Relaxed structures: Ta3Ir on amorphous Al2O3

The learned potential PET-MAD made the oxide and the electrode by melting and quenching. DFT then relaxed the atoms toward forces of 0.1 eV/Å.

A periodic stack of oxide and electrode (Al58Ir18O87Ta53), relaxed in r2SCAN:
216
Lattice="10.5 0 0 0 10.5 0 0 0 28.3317" pbc="T T T"
Al 2.435 5.92 0.059
O 8.895 2.114 0.299
O 0.798 6.466 0.274
Al 1.57 2.707 0.481
O 6.453 6.442 0.512
O 8.825 8.054 0.474
O 9.03 5.541 0.559
Al 8.433 9.855 0.629
Al 4.763 0.975 0.758
O 3.381 2.124 0.793
O 0.214 3.735 1.109
Al 5.102 5.569 1.243
O 2.03 9.349 1.153
O 0.93 1.228 1.423
O 3.463 6.047 1.548
Al 7.496 7.448 1.492
Al 10.454 5.374 1.732
O 6.923 9.051 1.679
O 8.547 0.295 2.149
Al 9.09 1.993 2.079
O 5.744 0.99 2.202
O 7.716 3.12 2.566
O 5.756 4.807 2.632
O 1.099 6.013 2.934
Al 2.16 9.25 2.91
Al 6.895 10.226 2.993
O 7.394 6.747 3.109
Al 7.628 4.86 3.177
O 9.384 5.138 3.248
Al 2.795 6.309 3.179
Al 1.056 1.034 3.251
Al 6.34 2.253 3.297
O 10.208 2.211 3.446
O 2.762 0.303 3.517
O 0.523 9.78 3.502
O 3.009 7.945 3.558
O 3.307 4.953 4.187
O 7.17 1.02 4.271
O 5.083 2.898 4.319
Al 5.123 4.72 4.323
O 6.112 9.123 4.343
Al 0.029 5.903 4.385
Al 6.609 7.414 4.562
O 7.006 4.557 4.817
O 5.208 6.425 4.998
O 1.474 1.735 5.063
Al 0.094 2.808 5.095
O 10.322 7.443 5.07
Al 0.128 9.138 5.111
Al 2.611 0.423 5.329
O 0.772 4.479 5.283
Al 2.533 4.633 5.786
O 9.206 10.042 5.771
O 4.308 0.641 5.859
Al 7.9 1.051 5.888
O 9.018 2.538 5.873
Al 4.941 2.317 6.005
O 1.643 9.586 6.017
Al 5.423 9.731 5.964
O 7.502 7.511 6.071
Al 7.722 3.774 6.215
O 3.777 3.546 6.451
O 6.622 2.427 6.56
O 2.881 6.136 6.648
Al 4.548 6.765 6.655
O 6.91 10.281 6.73
Al 8.147 9.019 6.751
O 4.668 8.495 6.94
O 8.518 5.085 7.043
O 5.817 5.916 7.609
Al 7.545 6.501 7.706
Al 1.627 9.105 7.829
Ir 10.018 2.298 8.322
O 8.252 8.194 8.284
Ta 9.969 5.002 8.528
Ir 3.903 4.157 8.595
Ta 2.164 6.281 8.714
Ir 2.925 0.553 9.085
Ta 1.667 3.319 9.205
Ta 4.014 8.533 9.2
Ta 10.11 7.709 9.325
Ta 0.374 0.328 9.588
Ta 5.476 6.074 9.729
Ta 7.094 8.347 10.135
Ta 5.499 0.176 10.396
Ta 7.01 2.501 10.493
Ta 8.172 5.528 10.519
Ta 4.268 2.773 10.649
Ir 8.452 0.117 10.676
Ta 9.691 2.86 10.804
Ta 0.548 5.421 11.151
Ta 1.801 7.879 11.229
Ta 3.322 5.297 11.324
Ta 2.806 0.03 11.498
Ir 1.786 2.589 11.703
Ta 9.448 7.942 11.936
Ta 4.587 8.596 12.066
Ta 10.484 0.359 12.289
Ta 6.006 4.185 12.367
Ta 6.653 6.939 12.544
Ta 7.215 9.721 12.864
Ta 5.226 1.389 12.996
Ir 8.727 5.036 12.981
Ta 8.14 2.074 13.157
Ta 0.209 3.407 13.673
Ir 0.63 6.333 13.709
Ta 3.58 3.801 13.856
Ta 3.655 6.663 13.923
Ta 1.516 8.81 13.878
Ta 2.046 1.228 13.951
Ir 4.07 9.917 14.438
Ta 8.673 7.576 14.557
Ir 6.479 5.61 14.813
Ta 9.883 0.023 14.95
Ir 6.689 0.422 15.212
Ta 6.423 3.094 15.188
Ta 5.779 8.113 15.261
Ta 9.344 4.889 15.623
Ta 1.888 5.367 15.731
Ta 3.993 1.876 15.824
Ir 8.844 2.2 15.886
Ta 0.996 2.459 16.264
Ir 3.217 7.8 16.276
Ta 2.041 10.271 16.33
Ta 0.172 8.015 16.429
Ta 4.843 5.372 16.861
Ta 8.019 9.279 16.95
Ta 7.741 6.596 17.228
Ta 4.991 10.218 17.269
Ir 7.351 4.055 17.414
Ir 2.595 4.057 17.812
Ir 0.082 5.628 17.836
Ir 4.984 2.834 17.905
Ta 10.143 0.312 17.964
Ta 7.383 1.363 18.012
Ir 5.434 7.728 18.027
Ta 9.724 3.212 18.266
Ta 2.423 1.417 18.505
Ta 2.422 6.6 18.492
Ir 1.616 9.104 18.646
Ta 9.792 7.935 19.098
Ta 6.95 9.284 19.569
Ta 5.03 1.24 19.74
Ta 4.093 9.211 19.697
O 2.411 5.991 20.63
O 8.418 8.38 20.633
O 10.097 6.689 20.792
O 5.075 4.345 21.134
Al 3.757 5.402 21.536
O 8.329 4.786 21.593
Al 8.528 6.843 21.616
O 5.246 1.755 21.66
Al 6.609 4.947 21.682
Al 1.008 6.295 21.651
O 6.724 6.694 21.683
Al 6.303 0.251 21.994
Al 5.612 7.963 22.426
O 0.591 4.7 22.546
O 4.157 6.8 22.621
Al 4.819 3.151 22.719
O 3.257 4.207 22.901
Al 9.367 4.633 22.968
O 1.396 7.365 23.025
O 5.067 9.686 22.985
O 7.452 0.845 23.132
O 6.106 4.368 23.38
O 9.248 6.445 23.406
Al 1.748 4.328 23.839
Al 2.894 6.858 23.962
O 6.436 7.405 24.047
O 4.755 1.967 24.079
O 9.086 3.275 24.059
Al 4.341 0.217 24.181
Al 8.092 1.76 24.373
Al 5.859 5.745 24.441
Al 0.069 7.08 24.525
O 2.614 0.432 24.741
O 1.316 2.897 24.748
O 1.544 5.829 24.841
O 3.21 8.293 25.009
O 4.241 5.99 25.106
O 0.265 8.926 25.076
O 9.522 1.113 25.348
Al 10.177 2.812 25.442
Al 1.924 9.434 25.37
Al 7.453 7.547 25.564
O 5.171 0.144 25.748
Al 2.31 1.879 25.785
Al 5.323 1.931 25.817
O 7.076 2.136 25.792
O 7.867 9.262 25.82
O 6.9 5.791 25.899
Al 9.486 9.93 26.011
O 9.36 7.018 26.101
Al 4.299 7.386 26.143
O 3.764 2.724 26.231
O 5.845 8.035 26.593
O 10.055 3.93 26.682
Al 6.186 9.735 26.868
O 2.049 9.685 27.078
O 1.371 1.666 27.281
Al 6.625 5.231 27.514
O 3.325 7.289 27.605
Al 7.358 2.035 27.653
O 5.518 2.063 27.824
O 7.504 3.822 27.788
Al 9.733 6.851 27.843
O 9.918 10.073 27.762
O 7.264 0.205 27.875
Al 4.003 3.283 27.889
O 4.976 4.735 28.009
O 2.445 4.192 28.102
Al 9.271 3.839 28.196
Al 3.164 8.961 28.235
Al 1.026 0.094 28.326
O 4.636 9.896 28.294

A periodic stack of oxide and electrode (Al58Ir18O87Ta53), relaxed in r2SCAN:
216
Lattice="10.5 0 0 0 10.5 0 0 0 27.6153" pbc="T T T"
O 7.358 2.5 0.223
O 2.426 9.863 0.195
O 2.633 1.823 0.445
O 6.998 7.519 0.368
Al 2.33 7.938 0.44
Al 0.566 10.038 0.615
Al 8.485 1.22 0.742
O 4.247 7.973 0.718
O 0.433 3.24 1.123
O 5.315 3.652 1.103
Al 7.15 4.189 1.069
Al 1.591 4.692 1.191
O 2.399 6.383 1.343
O 0.707 8.344 1.302
Al 2.754 0.657 1.813
O 0.105 5.447 2.008
Al 7.316 7.263 2.123
O 1.049 0.405 2.218
O 6.781 5.607 2.202
O 8.833 0.739 2.33
O 8.176 3.688 2.398
Al 9.909 3.841 2.407
Al 4.567 8.308 2.43
Al 4.268 3.421 2.514
Al 0.118 7.159 2.461
O 2.764 4.353 2.632
O 3.765 9.828 2.807
O 8.899 7.419 2.917
O 6.278 8.517 2.869
O 3.749 1.768 2.956
Al 2.707 6.085 3.048
Al 10.226 0.937 3.349
O 4.204 6.872 3.499
O 1.413 7.101 3.706
O 10.287 2.742 3.761
Al 7.224 4.61 3.8
O 5.248 3.893 3.922
Al 4.279 0.506 4.074
O 9.027 5.169 4.44
O 6.065 0.476 4.488
Al 6.522 9.256 4.514
O 6.853 6.26 4.698
Al 8.582 6.925 4.741
O 10.18 0.044 4.819
O 7.653 3.153 4.957
Al 5.187 6.692 5.038
Al 9.418 3.567 5.074
O 7.989 8.701 5.177
O 5.112 8.477 5.335
Al 4.353 3.702 5.479
O 1.37 5.194 5.54
Al 1.178 6.895 5.466
O 3.481 0.213 5.626
Al 6.75 1.801 5.587
O 10.058 7.555 5.597
Al 9.573 9.293 5.792
O 4.521 5.368 6.01
O 2.842 2.954 6.12
O 5.194 2.331 6.241
O 2.332 7.964 6.311
Al 3.757 9.11 6.45
O 10.24 3.099 6.55
Al 1.431 3.957 6.757
O 7.698 1.352 7.008
Al 3.623 1.49 6.957
O 9.782 9.669 7.526
Al 9.244 2.154 7.769
Ta 4.606 5.603 8.065
O 2.32 1.114 8.219
Ta 2.54 7.582 8.407
Ta 5.631 8.198 8.366
Ta 6.352 0.347 8.493
Ir 2.192 5.061 8.898
Ta 0.722 10.3 8.86
Ta 6.832 3.143 8.972
Ta 8.466 8.947 8.986
Ta 3.651 10.025 9.386
Ta 6.974 5.902 9.459
Ir 0.022 7.241 9.494
Ta 10.019 4.526 9.588
Ta 2.013 2.646 9.738
Ta 9.815 1.706 10.313
Ta 4.719 4.174 10.645
Ta 4.224 7.033 10.65
Ta 7.313 0.981 10.905
Ta 6.42 8.803 10.904
Ta 1.598 8.463 11.071
Ta 4.695 1.315 11.187
Ta 7.77 3.786 11.389
Ta 1.923 5.547 11.437
Ta 8.942 6.541 11.417
Ta 1.75 0.782 11.576
Ta 9.365 9.48 11.636
Ir 6.373 5.941 12.105
Ta 10.432 3.925 12.346
Ir 2.928 3.183 12.385
Ta 4.088 9.273 12.398
Ta 9.023 1.595 13.198
Ta 5.756 2.922 13.421
Ta 4.349 5.492 13.481
Ir 2.486 7.45 13.457
Ta 7.255 7.891 13.54
Ta 6.511 0.203 13.567
Ta 10.35 7.066 13.653
Ta 1.214 9.784 13.697
Ir 3.76 0.931 13.827
Ir 1.766 4.923 14.148
Ta 8.088 5.012 14.106
Ta 1.214 2.063 14.226
Ir 9.159 9.46 14.223
Ir 4.448 8.819 15.071
Ir 9.754 3.336 15.337
Ta 3.437 3.223 15.355
Ta 7.519 2.249 15.717
Ta 6.12 6.833 15.908
Ir 8.716 7.27 15.928
Ta 2.442 0.185 16.029
Ir 5.723 4.216 15.958
Ta 3.365 6.319 16.014
Ta 9.977 0.514 16.102
Ta 1.034 8.189 16.059
Ir 7.117 9.559 16.114
Ta 5.251 0.858 16.206
Ta 0.426 5.372 16.26
Ta 1.132 2.458 17.191
Ta 8.038 5.098 17.463
Ta 4.362 8.51 17.632
Ir 9.382 9.284 17.823
Ir 3.489 1.456 17.929
Ir 2.809 4.296 18.025
Ir 8.988 2.754 18.094
Ta 7.549 0.617 18.266
Ta 5.952 2.946 18.275
Ir 10.05 6.679 18.32
Ta 2.201 6.803 18.395
Ta 7.275 7.825 18.443
Ta 1.34 9.644 18.376
Ta 5.226 5.833 18.458
Ta 0.325 4.418 19.102
Al 3.33 0.471 20.154
O 7.299 0.504 20.299
O 5.351 2.549 20.253
Al 3.763 3.598 20.272
O 1.873 9.987 20.327
O 4.868 5.072 20.39
O 7.774 8.301 20.373
Al 9.268 2.395 20.663
O 2.78 2.006 20.898
O 0.204 3.536 20.924
Al 8.631 9.866 20.913
O 9.924 0.787 21
Al 5.894 1.14 21.199
O 4.67 10.291 21.179
Al 0.653 10.169 21.517
Al 7.478 7.084 21.56
O 5.689 7.262 21.658
O 10.035 8.851 21.729
Al 1.647 2.99 21.773
O 2.789 4.346 21.818
O 7.361 5.3 21.888
Al 5.561 5.532 21.889
Al 4.627 8.65 21.977
O 8.521 2.645 22.406
O 2.997 8.254 22.351
O 8.16 10.122 22.698
O 6.203 1.581 22.855
Al 8.312 4.3 23.028
O 8.003 7.51 23.158
O 1.319 10.41 23.161
O 1.01 2.671 23.398
Al 3.466 4.285 23.438
Al 9.266 8.765 23.375
Al 7.887 1.161 23.539
O 4.998 5.202 23.547
O 3.87 2.672 23.628
Al 1.909 8.715 23.593
O 5.474 8.914 23.584
O 9.776 4.862 23.874
O 0.314 8.091 24.143
Al 0.782 1.159 24.308
Al 5.218 1.902 24.376
Al 0.705 4.061 24.439
Al 6.913 8.203 24.407
O 9.539 0.874 24.644
O 7.491 4.374 24.632
O 2.253 4.949 24.593
Al 4.362 9.406 24.834
O 2.823 8.776 25.048
O 6.787 1.052 25.102
O 8.354 9.005 25.084
O 4.174 0.589 25.176
Al 5.838 4.998 25.184
O 6.653 6.763 25.521
Al 8.989 4.651 25.669
O 1.654 1.429 25.815
O 5.35 3.324 25.776
Al 0.284 7.675 25.857
O 10.397 3.56 25.96
O 9.515 6.445 26.113
O 5.585 8.98 26.101
Al 9.184 10.316 26.087
Al 2.753 5.556 26.226
O 4.5 5.969 26.304
Al 6.304 0.081 26.508
O 1.772 7.017 26.578
Al 3.143 0.78 26.687
O 10.45 9.204 26.666
Al 7.935 6.689 26.78
Al 5.362 7.429 27.027
Al 1 2.543 27.195
O 2.143 4.253 27.198
O 7.839 4.97 27.193
O 7.842 10.408 27.311
O 5.043 0.928 27.45
Al 5.629 2.58 27.353
O 10.111 1.011 27.491

A periodic stack of oxide and electrode (Al58Ir18O87Ta53), relaxed in r2SCAN:
216
Lattice="10.5 0 0 0 10.5 0 0 0 28.2048" pbc="T T T"
O 3.288 1.439 0.01
O 8.49 8.407 0.071
O 8.364 1.647 0.413
O 5.883 7.38 0.429
O 0.308 10.301 0.441
O 6.106 10.494 0.399
Al 6.618 5.824 0.686
Al 6.777 8.846 0.694
Al 9.553 7.173 0.805
Al 9.86 1.113 1.139
Al 1.526 9.173 1.222
O 5.16 4.993 1.446
Al 3.575 5.971 1.427
Al 2.431 1.484 1.589
O 8.147 6.373 1.634
O 0.535 7.753 1.708
Al 7.208 0.834 1.799
O 0.703 1.893 2.117
O 6.202 2.192 2.202
O 3.345 2.819 2.152
O 7.117 9.494 2.34
O 2.357 10.342 2.345
Al 5.032 3.405 2.399
O 2.268 5.145 2.397
O 3.255 7.447 2.419
O 8.946 0.835 2.652
Al 1.353 6.603 2.959
Al 8.511 6.066 3.285
O 10.27 5.805 3.352
Al 2.621 3.724 3.568
Al 10.226 1.364 3.704
O 4.374 4.152 3.901
O 8.183 4.472 3.92
Al 7.029 8.943 4.017
Al 2.338 0.157 4.148
Al 3.68 7.795 4.163
O 8.152 7.469 4.27
O 5.54 8.007 4.343
O 2.683 1.879 4.469
Al 10.129 4.474 4.55
O 1.779 7.416 4.47
O 0.591 0.072 4.624
O 10.062 2.686 4.811
O 1.454 4.417 4.816
O 3.418 9.488 4.872
O 7.334 10.269 5.071
O 5.389 1.974 5.527
Al 4.581 4.804 5.488
O 3.99 6.475 5.465
Al 7.616 4.256 5.601
Al 3.757 2.036 5.95
O 6.221 5.311 5.854
O 9.144 5.359 5.997
Al 8.662 7.147 5.986
Al 5.602 7.173 5.964
Al 6.778 1.108 6.052
O 7.871 2.574 6.083
Al 1.212 7.483 6.135
O 10.043 8.19 6.141
Al 0.166 9.889 6.299
O 3.497 3.768 6.422
Al 9.631 2.369 6.607
Al 1.853 4.429 6.593
O 7.169 7.723 6.7
Al 3.424 9.567 6.74
O 1.709 9.062 6.778
O 3.264 0.77 7.028
O 9.859 0.684 7.13
O 1.455 6.072 7.113
O 4.814 8.472 7.134
O 0.706 3.231 7.225
O 6.585 0.283 7.663
Al 6.524 9.004 7.814
Ta 9.462 4.276 8.606
Ir 2.893 0.26 9.245
Ta 9.32 1.53 9.268
Ta 1.468 3.138 9.261
Ta 1.649 5.961 9.28
Ta 4.321 7.611 9.378
Ta 7.08 5.932 9.592
Ta 4.12 4.865 9.743
Ta 6.661 0.554 9.824
Ir 9.607 6.945 9.77
Ir 6.767 8.454 10.153
Ta 1.676 8.787 10.26
Ta 7.055 3.288 10.375
Ta 3.983 2.1 10.559
Ta 9.193 9.458 10.59
Ta 1.098 0.983 11.21
Ta 9.787 4.01 11.156
Ta 4.135 9.728 11.574
Ta 3.169 6.872 11.809
Ta 0.515 6.604 11.931
Ta 5.761 6.593 11.915
Ta 8.616 1.509 12.02
Ta 1.921 3.978 12.003
Ta 8.402 6.959 12.124
Ta 5.905 1.626 12.518
Ta 4.583 4.099 12.472
Ta 6.862 9.537 12.716
Ta 7.313 4.172 13.159
Ta 1.815 9.232 13.193
Ta 3.062 1.67 13.258
Ta 9.507 9.629 13.421
Ta 0.333 1.717 13.872
Ta 10.002 4.462 13.935
Ir 2.178 6.375 14.142
Ir 10.156 7.277 14.283
Ta 4.416 7.991 14.27
Ir 7.115 6.951 14.436
Ta 4.841 0.21 14.641
Ta 7.919 1.581 14.803
Ta 5.056 5.438 14.874
Ir 5.254 2.857 15.028
Ta 2.361 4 15.043
Ir 1.79 0.027 15.407
Ta 6.866 9.327 15.72
Ta 7.744 4.397 16.123
Ta 1.329 8.032 16.198
Ta 9.616 10.151 16.233
Ir 10.386 5.152 16.357
Ta 8.76 7.396 16.419
Ta 0.136 2.444 16.464
Ta 3.232 1.8 16.615
Ir 3.427 6.541 16.765
Ta 3.943 9.377 16.828
Ta 5.938 6.881 17.24
Ta 6.167 1.169 17.405
Ta 5.015 3.979 17.493
Ir 2.261 4.158 17.824
Ir 1.251 0.046 18.094
Ir 7.62 3.166 18.446
Ir 1.104 6.471 18.392
Ir 7.761 9.402 18.367
Ta 9.174 1.125 18.624
Ir 8.654 6.236 18.572
Ta 10.063 4.052 18.667
Ta 10.134 8.45 18.792
Ir 4.015 0.713 18.869
Ta 2.577 8.595 19.107
Ta 5.398 8.959 19.157
Ta 1.719 2.195 19.25
Ir 6.099 5.512 19.3
Ta 3.637 5.921 19.39
O 9.547 0.711 20.695
O 10.085 8.748 20.847
Al 8.339 9.736 20.816
Al 0.728 10.218 21.023
O 2.298 9.021 21.064
Al 8.219 2.041 21.157
O 1.462 2.121 21.394
O 3.293 6.163 21.433
O 6.832 5.843 21.491
O 5.273 8.632 21.593
Al 3.215 1.705 21.655
O 7.384 0.451 21.769
O 4.934 1.268 21.751
O 7.003 3.265 21.778
Al 3.45 7.944 21.825
O 9.56 5.873 21.927
O 9.36 3.227 21.978
O 3.764 3.478 21.994
Al 8.12 4.708 22.036
Al 6.542 7.4 22.139
Al 9.616 7.598 22.103
O 8.009 8.373 22.142
Al 5.802 10.343 22.224
Al 5.432 2.879 22.29
Al 0.462 2.994 22.566
Al 2.899 4.895 22.626
O 0.571 10.277 22.764
O 1.163 4.598 22.974
O 3.001 1.146 23.454
O 3.219 7.802 23.525
Al 10.175 5.556 23.685
O 10.486 7.38 23.683
O 6.046 7.084 23.849
O 8.294 5.103 23.854
O 5.383 10.226 23.917
Al 1.4 0.628 23.974
O 5.426 2.653 24.046
O 0.516 2.248 24.223
O 3.751 5.166 24.184
Al 4.335 6.854 24.463
Al 4.411 1.221 24.597
Al 7.091 5.962 24.822
Al 0.915 8.283 24.88
Al 4.746 3.906 25.11
O 1.675 9.88 25.221
O 10.484 5.008 25.441
Al 5.507 9.362 25.476
O 5.839 5.118 25.649
O 3.628 2.647 25.703
Al 0.185 3.053 25.832
O 1.776 7.069 25.906
O 4.438 7.926 25.924
O 8.247 6.621 26.02
O 7.094 9.16 26.035
O 4.632 0.26 26.154
O 10.167 8.898 26.156
O 9.064 3.3 26.538
Al 8.51 8.352 26.481
O 0.947 1.458 26.667
Al 9.029 5.148 26.752
Al 2.47 2.373 26.949
Al 1.278 5.629 26.891
Al 0.893 10.116 26.874
O 1.526 3.857 26.962
Al 3.057 7.705 27.004
O 6.019 2.471 27.249
Al 5.092 1.075 27.645
Al 7.639 2.921 27.591
O 10.241 6.005 27.839
O 2.246 9.054 27.806
O 7.62 4.707 27.933
O 2.85 6.227 27.998

A periodic stack of oxide and electrode (Al58Ir18O87Ta53), relaxed in r2SCAN:
216
Lattice="10.5 0 0 0 10.5 0 0 0 27.6282" pbc="T T T"
O 7.695 3.121 0.03
O 8.565 5.633 0.015
O 7.83 0.421 0.224
Al 4.622 5.106 0.284
Al 7.401 6.92 0.524
O 5.035 3.355 0.669
O 2.991 5.334 0.955
O 3.413 8.553 1.148
O 4.263 0.747 1.155
Al 1.722 7.641 1.172
Al 2.626 10.216 1.195
O 0.35 6.267 1.278
Al 0.505 2.067 1.35
Al 6.638 3.33 1.475
O 6.575 8.341 1.476
O 1.344 3.575 1.64
O 1.028 9.212 1.775
Al 8.23 0.766 1.887
Al 4.917 8.314 2.025
O 1.868 1.148 2.056
O 8.191 6.761 2.193
O 6.74 1.706 2.374
O 9.611 1.809 2.426
Al 1.811 5.162 2.447
O 6.379 4.729 2.472
O 8.798 9.79 2.537
Al 5.131 0.936 2.673
Al 9.813 6.346 2.722
O 2.171 6.888 2.777
Al 7.838 8.397 2.833
O 5.095 9.736 3.098
Al 2.459 2.511 3.181
O 4.805 7.066 3.31
O 2.914 4.224 3.535
Al 0.214 9.263 3.468
O 4.079 1.883 3.707
O 0.255 5.216 3.671
Al 6.092 5.816 3.828
O 9.667 7.781 3.827
Al 10.08 1.667 4.181
Al 3.037 7.478 4.207
O 1.833 8.92 4.309
O 1.214 2.261 4.428
O 7.125 8.428 4.485
O 10.076 10.482 4.699
Al 5.59 9.311 4.758
O 8.708 2.469 5.002
Al 3.507 4.699 5.144
O 7.51 5.913 5.089
O 5.868 0.551 5.153
O 5.15 5.229 5.221
O 2.421 6.109 5.327
Al 0.705 5.496 5.372
Al 8.589 7.413 5.37
O 4.063 8.636 5.391
Al 4.455 1.853 5.51
Al 7.18 1.705 5.593
Al 2.574 9.606 5.754
O 6.01 2.949 5.902
O 2.968 0.798 6.001
O 3.319 3.211 6.063
O 10.123 6.598 6.187
Al 1.688 2.344 6.306
O 0.528 4.004 6.306
Al 6.568 4.753 6.362
O 9.042 8.737 6.508
Al 9.524 3.081 6.585
Al 9.541 10.479 6.579
O 10.497 1.564 6.688
O 1.26 9.176 6.904
O 7.934 0.926 6.977
O 8.154 4.009 7.224
Al 0.003 7.883 7.423
Ta 6.798 1.34 8.694
Ta 3.874 2.061 8.719
Ta 1.689 10.181 8.652
Ir 1.398 2.296 9.067
Ta 5.253 6.009 9.111
Ir 9.374 9.515 9.077
Ta 4.647 9.79 9.074
Ta 7.755 4.414 9.194
Ta 0.506 5.278 9.17
Ir 2.94 4.748 9.549
Ta 2.789 7.379 9.576
Ta 7.7 7.336 9.688
Ir 5.491 3.577 10.264
Ta 10.271 0.751 10.628
Ir 9.925 3.458 10.648
Ta 0.338 8.002 10.565
Ta 7.341 10.113 10.552
Ir 4.976 1.02 11.039
Ta 2.665 2.693 11.233
Ta 5.188 8.126 11.194
Ta 2.733 10.147 11.196
Ir 9.232 6.049 11.281
Ta 7.704 2.216 11.372
Ta 6.656 5.627 11.835
Ta 3.976 5.437 11.919
Ta 1.125 5.176 12.162
Ir 2.57 7.633 12.31
Ta 7.926 8.236 12.454
Ir 0.683 9.731 12.677
Ta 5.357 3.004 12.886
Ta 8.877 0.344 13.172
Ta 0.568 2.262 13.242
Ta 5.773 10.31 13.171
Ta 8.676 3.92 13.294
Ta 3.035 1.06 13.691
Ir 2.885 3.736 13.924
Ta 0.039 7.452 13.863
Ta 5.413 7.674 14.047
Ir 8.017 6.362 14.284
Ta 2.98 9.01 14.471
Ir 7.034 1.565 14.554
Ta 2.639 6.231 14.615
Ta 5.384 5.183 14.772
Ta 0.23 4.676 14.999
Ta 0.401 10.312 15.25
Ta 7.897 9.332 15.263
Ta 9.409 2.059 15.509
Ta 4.965 2.593 15.64
Ta 7.721 4.204 16.031
Ta 1.768 2.266 16.052
Ta 5.185 10.121 16.106
Ir 1.342 8.028 16.426
Ir 3.269 4.412 16.585
Ir 9.43 6.658 16.616
Ta 6.812 7.092 16.705
Ta 4.086 7.452 16.847
Ir 9.482 9.395 17.262
Ta 2.441 10.276 17.287
Ta 7.275 1.69 17.357
Ta 1.199 5.743 17.579
Ir 10.055 3.558 17.67
Ta 5.646 4.749 17.775
Ta 4.472 1.694 18.068
Ta 10.394 1.02 18.227
Ta 6.846 9.474 18.17
Ta 8.471 5.449 18.495
Ta 2.153 3.358 18.677
Ir 3.499 5.664 19.025
Ta 2.251 7.872 19.065
Ta 4.188 9.723 19.281
Ta 5.461 7.255 19.617
O 0.206 0.831 20.348
O 9.066 5.948 20.332
O 1.027 8.387 20.641
Al 3.61 1.864 20.723
Al 1.456 10.148 20.866
O 7.913 1.723 20.99
Al 10.096 7.298 21.002
O 3.292 0.04 21.172
Al 9.571 1.751 21.394
O 6.002 7.524 21.544
O 4.962 2.68 21.59
O 10.188 3.457 21.559
Al 8.937 4.712 21.601
O 2.489 2.982 21.706
Al 6.689 2.552 21.843
O 8.98 8.265 21.828
O 0.603 6.111 21.941
O 7.334 4.165 22.034
Al 1.27 4.238 22.188
Al 3.999 3.979 22.445
Al 7.404 8.291 22.486
O 3.481 7.96 22.597
O 2.772 5.246 22.696
Al 2.087 6.85 22.722
O 1.43 10.204 22.724
O 5.272 5.272 22.999
O 9.491 1.015 23.076
O 8.791 5.72 23.057
Al 5.013 7.06 23.098
Al 3.146 9.703 23.095
O 7.016 9.804 23.12
Al 7.082 5.345 23.461
O 6.642 1.952 23.562
Al 7.832 0.641 23.735
O 0.592 4.406 23.848
O 4.179 0.369 23.898
Al 0.422 0.478 23.946
O 6.771 7.218 23.883
Al 10.265 6.009 23.96
O 4.249 3.348 24.133
O 1.026 7.301 24.125
Al 5.046 1.815 24.338
O 2.927 9.047 24.845
O 1.013 1.897 24.902
Al 4.781 4.893 24.942
O 4.63 6.716 24.923
O 6.713 4.777 25.17
Al 0.258 3.489 25.267
O 0.485 9.999 25.416
O 8.031 0.492 25.491
O 9.524 5.834 25.518
Al 1.403 8.446 25.489
O 9.072 3.112 25.615
Al 4.056 10.141 25.693
Al 6.031 7.464 25.782
O 4.896 1.313 26.061
O 5.556 9.23 26.075
Al 8.155 4.53 26.294
Al 1.301 0.972 26.42
O 3.828 4.594 26.404
Al 7.24 9.776 26.598
O 0.796 4.495 26.672
O 7.606 8.024 26.659
Al 8.58 1.749 26.757
O 1.127 7.492 26.968
O 2.598 10.381 26.99
Al 10.351 6.049 27.118
O 2.488 2.376 27.167
O 10.377 1.515 27.419
Al 2.304 4.119 27.433
Al 4.19 1.976 27.513
O 5.808 6.332 27.452
